Relaxed structures: C2/c BiVO4(010) on I-43d Bi4Si3O12(100)

4 cells of BiVO4(010) on 1 of Bi4Si3O12(100), with [101] along [001]; the film is strained by +0.2% and +0.0% in the plane and +0.3% along its normal. The learned potential PET-MAD placed the film on the substrate, for up to three pairs of terminations. DFT then relaxed up to 6 Å on each side of the interface, with the rest of the substrate held and the rest of the film rigid, and the same atoms of each slab alone.

The strained slab of C2/c BiVO4(010) alone (32 Bi, 128 O and 32 V atoms), relaxed in r2SCAN+rVV10:
192
Lattice="10.2388 0 0 0 10.2388 0 0 0 35.84" pbc="T T F"
O 3.521 1.024 6.9
O 8.641 1.022 6.9
O 3.521 6.139 6.901
O 8.641 6.142 6.9
O 0.694 2.499 7.013
O 5.813 2.5 7.014
O 0.694 7.619 7.013
O 5.813 7.619 7.014
V 4.642 1.659 7.898
V 9.762 1.658 7.898
Bi 2.031 4.114 7.936
Bi 7.15 4.114 7.936
V 4.642 6.777 7.898
V 9.762 6.778 7.898
Bi 2.03 9.233 7.936
Bi 7.149 9.234 7.936
O 0.317 0.266 8.727
O 5.435 0.267 8.726
O 0.317 5.386 8.727
O 5.436 5.386 8.728
O 3.789 2.906 8.86
O 8.909 2.905 8.86
O 3.789 8.024 8.86
O 8.909 8.024 8.86
O 1.317 2.956 9.738
O 6.436 2.957 9.738
O 1.316 8.076 9.738
O 6.436 8.076 9.738
O 2.815 0.336 9.77
O 7.935 0.337 9.77
O 2.815 5.455 9.77
O 7.935 5.456 9.77
V 2.1 1.655 10.646
V 7.22 1.656 10.646
V 2.1 6.775 10.646
V 7.22 6.775 10.646
Bi 4.631 4.211 10.651
Bi 9.751 4.211 10.651
Bi 4.632 9.33 10.651
Bi 9.751 9.33 10.651
O 0.848 0.998 11.582
O 5.967 0.998 11.581
O 3.327 2.339 11.608
O 8.447 2.339 11.608
O 0.848 6.117 11.581
O 5.968 6.117 11.582
O 3.327 7.458 11.608
O 8.447 7.458 11.608
O 0.787 3.554 12.679
O 5.906 3.554 12.679
O 3.384 4.896 12.682
O 8.504 4.896 12.682
O 0.787 8.673 12.679
O 5.906 8.673 12.679
O 3.384 10.015 12.682
O 8.504 10.015 12.682
Bi 4.643 1.668 13.601
Bi 9.762 1.668 13.601
V 2.083 4.228 13.601
V 7.203 4.228 13.601
Bi 4.643 6.788 13.601
Bi 9.762 6.788 13.601
V 2.083 9.347 13.601
V 7.203 9.347 13.601
O 1.405 0.384 14.533
O 6.524 0.384 14.533
O 2.763 2.951 14.532
O 7.883 2.951 14.532
O 1.405 5.504 14.533
O 6.524 5.504 14.533
O 2.763 8.071 14.532
O 7.883 8.071 14.532
O 3.975 0.391 15.591
O 9.094 0.391 15.591
O 0.196 2.949 15.589
O 5.315 2.949 15.589
O 3.975 5.51 15.591
O 9.094 5.51 15.591
O 0.196 8.068 15.589
O 5.315 8.068 15.589
Bi 2.087 1.668 16.512
Bi 7.207 1.668 16.512
V 4.644 4.228 16.521
V 9.764 4.228 16.521
Bi 2.087 6.788 16.512
Bi 7.207 6.788 16.512
V 4.644 9.347 16.521
V 9.764 9.347 16.521
O 3.349 3.546 17.436
O 8.468 3.546 17.436
O 0.821 4.912 17.434
O 5.941 4.912 17.434
O 3.349 8.665 17.436
O 8.468 8.665 17.436
O 0.821 10.031 17.434
O 5.941 10.031 17.434
O 3.347 0.994 18.479
O 8.466 0.994 18.479
O 0.824 2.336 18.482
O 5.944 2.336 18.482
O 3.347 6.114 18.479
O 8.466 6.114 18.479
O 0.824 7.456 18.482
O 5.944 7.456 18.482
V 4.643 1.668 19.401
V 9.762 1.668 19.401
Bi 2.083 4.228 19.401
Bi 7.202 4.228 19.401
V 4.643 6.787 19.401
V 9.762 6.787 19.401
Bi 2.083 9.347 19.401
Bi 7.202 9.347 19.401
O 0.204 0.392 20.332
O 5.323 0.392 20.332
O 3.964 2.944 20.333
O 9.084 2.944 20.333
O 0.204 5.511 20.332
O 5.323 5.511 20.332
O 3.964 8.063 20.333
O 9.084 8.063 20.333
O 2.755 0.389 21.389
O 7.875 0.389 21.389
O 1.415 2.951 21.391
O 6.535 2.951 21.391
O 2.755 5.509 21.389
O 7.875 5.509 21.389
O 1.415 8.07 21.391
O 6.535 8.07 21.391
V 2.085 1.668 22.321
V 7.204 1.668 22.321
Bi 4.647 4.228 22.312
Bi 9.767 4.228 22.312
V 2.085 6.788 22.321
V 7.204 6.788 22.321
Bi 4.647 9.348 22.312
Bi 9.767 9.348 22.312
O 0.789 0.986 23.236
O 5.908 0.986 23.236
O 3.381 2.352 23.234
O 8.501 2.352 23.234
O 0.789 6.106 23.236
O 5.908 6.106 23.236
O 3.381 7.472 23.234
O 8.501 7.472 23.234
O 0.847 3.551 24.314
O 5.967 3.551 24.314
O 3.322 4.902 24.317
O 8.441 4.902 24.317
O 0.847 8.671 24.314
O 5.967 8.671 24.314
O 3.322 10.021 24.317
O 8.441 10.021 24.317
Bi 4.642 1.673 25.263
Bi 9.762 1.673 25.263
V 2.084 4.228 25.265
V 7.203 4.228 25.265
Bi 4.642 6.792 25.263
Bi 9.762 6.792 25.263
V 2.084 9.348 25.265
V 7.203 9.348 25.265
O 1.334 0.419 26.158
O 6.453 0.419 26.158
O 2.84 2.928 26.163
O 7.959 2.928 26.163
O 1.334 5.538 26.158
O 6.453 5.538 26.158
O 2.84 8.047 26.163
O 7.959 8.047 26.163
O 3.815 0.429 27.119
O 8.934 0.429 27.119
O 0.357 2.914 27.104
O 5.476 2.914 27.104
O 3.815 5.549 27.119
O 8.934 5.549 27.119
O 0.357 8.033 27.104
O 5.476 8.033 27.104
Bi 2.082 1.664 27.972
Bi 7.202 1.664 27.972
V 4.649 4.228 28.008
V 9.769 4.228 28.008
Bi 2.082 6.784 27.972
Bi 7.202 6.784 27.972
V 4.649 9.347 28.008
V 9.769 9.347 28.008
O 0.679 4.982 28.94
O 5.799 4.982 28.94
O 0.679 10.102 28.94
O 5.799 10.102 28.94
O 3.518 3.469 28.952
O 8.638 3.469 28.952
O 3.518 8.588 28.952
O 8.638 8.588 28.952
